Relaxed structures: I41/amd HfSiO4(110) on P4/nmm BaHfN2(001)

3 cells of HfSiO4(110) on 5 of BaHfN2(001), with [001] along [110]; the film is strained by +4.8% and −2.2% in the plane and −1.9% along its normal. The learned potential PET-MAD placed the film on the substrate, for up to three pairs of terminations. DFT then relaxed up to 6 Å on each side of the interface, with the rest of the substrate held and the rest of the film rigid, and the same atoms of each slab alone.

The interface (30 Ba, 54 Hf, 60 N, 96 O and 24 Si atoms), relaxed in r2SCAN+rVV10:
264
Lattice="4.1228 4.1228 0 -12.3684 8.2456 0 0 0 57.6" pbc="T T F"
Ba 0.004 2.057 7.062
Ba -8.242 6.18 7.062
Ba -4.119 6.18 7.062
Ba 0.004 6.18 7.062
Ba -8.242 10.303 7.062
N -2.068 4.116 7.411
N 2.055 4.116 7.411
N -10.314 8.239 7.411
N -6.191 8.239 7.411
N -2.068 8.239 7.411
Hf -2.062 4.12 9.375
Hf 2.061 4.12 9.375
Hf -10.308 8.243 9.375
Hf -6.185 8.243 9.375
Hf -2.062 8.243 9.375
N -2.06 2.059 10.097
N -4.123 4.122 10.095
N 0 4.122 10.095
N 4.123 4.122 10.095
N -6.183 6.182 10.097
N -2.06 6.182 10.097
N -8.245 8.244 10.095
N -4.123 8.244 10.095
N -10.306 10.305 10.097
N -6.183 10.305 10.097
Hf 0.001 2.061 10.807
Hf -8.244 6.184 10.807
Hf -4.122 6.184 10.807
Hf 0.001 6.184 10.807
Hf -8.244 10.306 10.807
N 0 2.061 12.786
N -8.246 6.184 12.786
N -4.123 6.184 12.786
N 0 6.184 12.786
N -8.246 10.307 12.786
Ba -6.184 4.123 13.003
Ba -2.061 4.123 13.003
Ba 2.061 4.123 13.003
Ba -10.307 8.246 13.003
Ba -6.184 8.246 13.003
Ba 0 2.061 15.535
Ba -8.246 6.184 15.535
Ba -4.123 6.184 15.535
Ba 0 6.184 15.535
Ba -8.246 10.307 15.535
N -6.184 4.123 15.752
N -2.061 4.123 15.752
N 2.061 4.123 15.752
N -10.307 8.246 15.752
N -6.184 8.246 15.752
Hf -6.184 4.123 17.732
Hf -2.061 4.123 17.732
Hf 2.061 4.123 17.732
Hf -10.307 8.246 17.732
Hf -6.184 8.246 17.732
N 0 0 18.447
N -2.061 2.061 18.447
N 2.061 2.061 18.447
N -4.123 4.123 18.447
N 0 4.123 18.447
N -6.184 6.184 18.447
N -2.061 6.184 18.447
N -8.246 8.246 18.447
N -4.123 8.246 18.447
N -6.184 10.307 18.447
Hf 0 2.061 19.162
Hf -8.246 6.184 19.162
Hf -4.123 6.184 19.162
Hf 0 6.184 19.162
Hf -8.246 10.307 19.162
N 0 2.061 21.141
N -8.246 6.184 21.141
N -4.123 6.184 21.141
N 0 6.184 21.141
N -8.246 10.307 21.141
Ba -6.184 4.123 21.359
Ba -2.061 4.123 21.359
Ba 2.061 4.123 21.359
Ba -10.307 8.246 21.359
Ba -6.184 8.246 21.359
Ba 0 2.061 23.891
Ba -8.246 6.184 23.891
Ba -4.123 6.184 23.891
Ba 0 6.184 23.891
Ba -8.246 10.307 23.891
N -6.184 4.123 24.108
N -2.061 4.123 24.108
N 2.061 4.123 24.108
N -10.307 8.246 24.108
N -6.184 8.246 24.108
Hf -2.07 4.118 26.084
Hf 2.077 4.131 26.083
Hf -6.178 8.244 26.1
Hf -2.079 8.239 26.1
Hf -10.28 8.252 26.094
N 0.005 4.125 26.739
N -2.056 2.064 26.811
N -4.136 4.109 26.777
N -6.196 6.18 26.804
N -2.084 6.173 26.794
N -4.132 8.236 26.848
N -12.344 8.261 26.77
N -8.226 8.253 26.84
N -10.273 10.321 26.785
N -6.16 10.313 26.792
Hf 0.029 2.08 27.487
Hf -4.143 6.153 27.544
Hf -0.015 6.167 27.494
Hf -8.211 10.338 27.527
Hf -8.24 6.185 27.575
N 0.037 2.108 29.441
N 0.006 6.156 29.45
N -4.092 6.133 29.511
N -8.255 6.218 29.547
N -8.233 10.386 29.489
Ba -2.103 3.989 29.78
Ba 2.126 4.187 29.794
Ba -6.194 8.238 29.839
Ba -10.252 8.405 29.894
Ba -2.123 8.007 29.958
O -0.4 0.806 32.543
O -3.06 3.234 32.528
O -1.683 6.457 32.545
O -7.137 7.798 32.536
O -10.063 9.975 32.515
O -4.435 8.588 32.566
Si 0.951 1.31 33.327
Si -0.294 6.861 33.31
Si -5.794 8.196 33.371
Hf -7.886 6.152 33.537
Hf 3.064 3.323 33.612
Hf -2.384 4.831 33.627
O -0.303 5.456 34.232
O 0.988 2.704 34.257
O -4.442 4.101 34.279
O -5.836 6.813 34.288
O -11.357 8.183 34.274
O -5.812 9.598 34.263
O -1.598 3.409 34.929
O 2.293 4.747 34.932
O -7.1 4.796 34.926
O -3.209 6.167 34.94
O -8.691 7.502 34.907
O -8.462 10.238 34.92
Hf 0.346 4.085 35.746
Hf -6.518 10.95 35.739
Si -1.713 2.018 35.766
Hf -5.148 5.457 35.753
Si -3.096 7.547 35.783
Si -8.574 8.866 35.775
O -0.35 2.143 36.621
O 1.043 6.021 36.616
O -4.458 7.406 36.63
O -1.728 7.654 36.628
O -9.941 8.754 36.622
O -7.208 9.006 36.616
O 1.733 3.265 37.176
O -3.761 4.644 37.177
O -1.035 4.899 37.175
O -6.529 6.268 37.184
O -5.136 10.144 37.175
O -7.907 11.762 37.174
Hf 1.035 1.334 38.038
Si 3.098 3.395 38.039
Si -2.399 4.769 38.039
Si -7.896 6.144 38.039
Hf -0.339 6.831 38.038
Hf -5.836 8.205 38.038
O -0.888 0.635 38.902
O -2.539 3.409 38.905
O -2.262 6.132 38.902
O -7.759 7.506 38.902
O -3.914 8.906 38.905
O -9.411 10.281 38.905
O 0.208 2.723 39.445
O -5.289 4.098 39.445
O -6.663 9.595 39.445
O 0.486 5.445 39.45
O -5.01 6.819 39.45
O -10.508 8.193 39.45
Hf -1.711 2.023 40.313
Si 0.349 4.083 40.313
Si -5.148 5.457 40.313
Hf -3.086 7.52 40.313
Hf -8.583 8.894 40.313
Si -6.522 10.954 40.313
O -1.007 3.936 41.183
O 1.706 4.229 41.181
O -6.504 5.31 41.183
O -3.791 5.603 41.181
O -9.288 6.978 41.181
O -7.878 10.807 41.183
O -0.318 1.186 41.715
O -3.103 2.855 41.717
O -1.692 6.683 41.715
O -7.189 8.057 41.715
O -4.478 8.352 41.717
O -9.975 9.726 41.717
Si 1.037 1.334 42.586
Hf 3.097 3.395 42.586
Hf -2.4 4.769 42.586
Hf -7.897 6.144 42.586
Si -0.337 6.831 42.586
Si -5.834 8.205 42.586
O 1.173 2.696 43.45
O -4.324 4.07 43.45
O -5.698 9.567 43.45
O -0.478 5.471 43.453
O -5.975 6.845 43.453
O -11.472 8.219 43.453
O -1.575 3.384 43.998
O -7.072 4.758 43.998
O 2.269 4.785 43.993
O -3.228 6.159 43.993
O -8.725 7.533 43.993
O -8.446 10.255 43.998
Si -1.712 2.021 44.861
Hf 0.35 4.084 44.861
Hf -5.147 5.458 44.861
Si -3.087 7.518 44.861
Si -8.584 8.893 44.861
Hf -6.521 10.955 44.861
O -0.35 2.149 45.724
O 1.05 6.016 45.726
O -4.447 7.39 45.726
O -1.724 7.646 45.724
O -9.944 8.764 45.726
O -7.222 9.02 45.724
O 1.737 3.265 46.27
O -3.76 4.64 46.27
O -1.036 4.9 46.272
O -6.533 6.275 46.272
O -5.134 10.137 46.27
O -7.907 11.772 46.272
Si 3.099 3.395 47.119
Si -2.398 4.769 47.119
Si -7.895 6.143 47.119
Hf 1.035 1.335 47.161
Hf -0.34 6.832 47.161
Hf -5.837 8.207 47.161
O -0.92 0.653 47.966
O -2.508 3.39 47.968
O -2.294 6.15 47.966
O -7.791 7.524 47.966
O -3.882 8.888 47.968
O -9.379 10.262 47.968
O 0.378 2.703 48.634
O -5.119 4.077 48.634
O 0.315 5.469 48.643
O -5.182 6.843 48.643
O -10.679 8.217 48.643
O -6.493 9.574 48.634
Hf -1.712 2.02 49.287
Hf -3.087 7.517 49.287
Hf -8.584 8.892 49.287
Si 0.349 4.083 49.587
Si -5.149 5.457 49.587
Si -6.523 10.954 49.587
O -0.995 3.586 50.377
O 1.697 4.573 50.372
O -6.492 4.96 50.377
O -3.8 5.947 50.372
O -9.297 7.321 50.372
O -7.866 10.457 50.377

The strained slab of I41/amd HfSiO4(110) alone (24 Hf, 96 O and 24 Si atoms), relaxed in r2SCAN+rVV10:
144
Lattice="4.1228 4.1228 0 -12.3684 8.2456 0 0 0 32" pbc="T T F"
O -0.296 0.862 7.09
O -3.083 3.189 7.091
O -1.671 6.359 7.09
O -7.168 7.733 7.089
O -4.457 8.686 7.091
O -9.954 10.06 7.092
Si 1.058 1.339 7.869
Si -0.316 6.836 7.869
Si -5.813 8.21 7.869
Hf 3.119 3.401 8.157
Hf -2.378 4.775 8.157
Hf -7.875 6.149 8.157
O 1.031 2.727 8.81
O -4.466 4.101 8.81
O -0.291 5.451 8.813
O -5.788 6.825 8.813
O -11.285 8.199 8.813
O -5.841 9.598 8.81
O -1.579 3.409 9.486
O -7.076 4.783 9.486
O 2.319 4.769 9.485
O -3.178 6.143 9.485
O -8.675 7.517 9.485
O -8.45 10.28 9.486
Si -1.691 2.027 10.331
Hf 0.371 4.088 10.296
Hf -5.126 5.462 10.296
Si -3.065 7.524 10.331
Si -8.562 8.898 10.331
Hf -6.5 10.959 10.296
O -0.325 2.15 11.176
O 1.068 6.025 11.178
O -4.429 7.399 11.178
O -1.699 7.647 11.176
O -9.927 8.773 11.178
O -7.196 9.021 11.176
O 1.757 3.273 11.724
O -3.74 4.647 11.724
O -1.014 4.902 11.726
O -6.511 6.276 11.726
O -5.114 10.144 11.724
O -7.885 11.773 11.726
Hf 1.057 1.339 12.589
Si 3.12 3.401 12.59
Si -2.377 4.775 12.59
Si -7.874 6.149 12.59
Hf -0.318 6.836 12.589
Hf -5.815 8.211 12.589
O -0.866 0.64 13.453
O -2.518 3.415 13.456
O -2.241 6.137 13.453
O -7.738 7.512 13.453
O -3.892 8.912 13.456
O -9.389 10.286 13.456
O 0.23 2.729 13.996
O -5.267 4.103 13.996
O 0.508 5.45 14.001
O -4.989 6.825 14.001
O -10.486 8.199 14.001
O -6.642 9.6 13.996
Hf -1.69 2.028 14.864
Si 0.371 4.088 14.864
Si -5.127 5.463 14.864
Hf -3.064 7.525 14.864
Hf -8.561 8.9 14.864
Si -6.501 10.96 14.864
O -0.985 3.941 15.734
O 1.728 4.235 15.732
O -6.482 5.316 15.734
O -3.769 5.609 15.732
O -9.266 6.983 15.732
O -7.856 10.813 15.734
O -0.297 1.191 16.266
O -3.082 2.861 16.268
O -1.671 6.688 16.266
O -7.168 8.063 16.266
O -4.456 8.358 16.268
O -9.953 9.732 16.268
Si 1.059 1.339 17.137
Hf 3.118 3.401 17.137
Hf -2.379 4.775 17.137
Hf -7.876 6.149 17.137
Si -0.316 6.836 17.137
Si -5.813 8.211 17.137
O 1.195 2.702 18.001
O -4.302 4.076 18.001
O -0.457 5.476 18.003
O -5.954 6.851 18.003
O -11.451 8.225 18.003
O -5.676 9.573 18.001
O -1.553 3.389 18.548
O -7.05 4.763 18.548
O 2.291 4.79 18.544
O -3.206 6.165 18.544
O -8.703 7.539 18.544
O -8.425 10.26 18.548
Si -1.691 2.027 19.412
Hf 0.371 4.09 19.411
Hf -5.126 5.464 19.411
Si -3.065 7.524 19.412
Si -8.562 8.898 19.412
Hf -6.5 10.961 19.411
O -0.329 2.155 20.275
O 1.071 6.021 20.276
O -4.426 7.396 20.276
O -1.703 7.652 20.275
O -9.923 8.77 20.276
O -7.2 9.026 20.275
O 1.759 3.271 20.821
O -3.738 4.645 20.821
O -1.014 4.906 20.823
O -6.511 6.28 20.823
O -5.112 10.142 20.821
O -7.886 11.777 20.823
Hf 1.056 1.341 21.712
Si 3.12 3.4 21.67
Si -2.377 4.775 21.67
Si -7.874 6.149 21.67
Hf -0.318 6.838 21.712
Hf -5.815 8.212 21.712
O -0.898 0.658 22.517
O -2.486 3.396 22.519
O -2.273 6.156 22.517
O -7.77 7.53 22.517
O -3.861 8.893 22.519
O -9.358 10.267 22.519
O 0.399 2.709 23.185
O -5.098 4.083 23.185
O 0.336 5.474 23.194
O -5.161 6.849 23.194
O -10.658 8.223 23.194
O -6.472 9.58 23.185
Hf -1.691 2.026 23.837
Hf -3.065 7.523 23.837
Hf -8.562 8.897 23.837
Si 0.37 4.088 24.138
Si -5.127 5.463 24.138
Si -6.501 10.96 24.138
O -0.973 3.591 24.927
O 1.718 4.578 24.923
O -6.47 4.965 24.927
O -3.779 5.953 24.923
O -9.276 7.327 24.923
O -7.844 10.463 24.927
